Tetragonal BaCu2PBi from first principles

This crystal was built from BaMg2PBi (P4mm; itself a randomly generated crystal) by replacing Mg by Cu.

We optimised the atoms and lattice with plane-wave PBEsol in ABINIT, keeping the symmetry. For comparison we relaxed it with the machine-learned potential PET-OMAD-S and PBEsol+D3(BJ) (GPAW).

Computing times, on virtual CPUs of a shared server
Method | k-points | One run
PBEsol (ABINIT) | 7×7×5 | not given
PBEsol+D3(BJ) (GPAW) | 7×7×5 | 70 s on 2 CPUs
r2SCAN+D3(BJ) (GPAW) | 7×7×5 | 2.5 min on 2 CPUs
HSE06 (VASP) | 4×4×3 | not given
PET-OMAD-S | n/a | 1.5 s on 1 CPU
One run is the wall time to compute the 5-atom cell from scratch, at fixed geometry with those k-points, plus any analysis of its bands, orbitals and charges, which differs between methods.

A machine-learned potential finds that this structure, once disturbed, distorts and gains at least 243 meV per atom. The density of states is a broadened average over interpolated bands, and can be 20% or more from the value at the Fermi level itself. The formation energy's elemental references include orthorhombic P.

The crystal is tetragonal (P4mm). Its primitive cell in fractional coordinates:
a, b, c = 4.379, 4.379, 6.761 Å; α, β, γ = 90°, 90°, 90°
Cu 0 0.5 0.5414
Cu 0.5 0 0.5414
P 0.5 0.5 0.4436
Ba 0.5 0.5 0.9877
Bi 0 0 0.7861

At 0 K, PET-OMAD-S finds it unstable, with imaginary vibration at the zone centre (down to 72i cm⁻¹).

Formation energy (eV/atom): PBEsol gives −0.184, PET-OMAD-S gives −0.172, PBEsol+D3(BJ) gives −0.131
Volume per atom (Å³): PBEsol gives 25.94, PET-OMAD-S gives 26.01, PBEsol+D3(BJ) gives 24.78
Density of states at E_F (states/eV per atom): PBEsol gives 0.58, PBEsol+D3(BJ) gives 0.55

It has no band gap in PBEsol, and the states at the Fermi level are mainly Cu d and Bi p.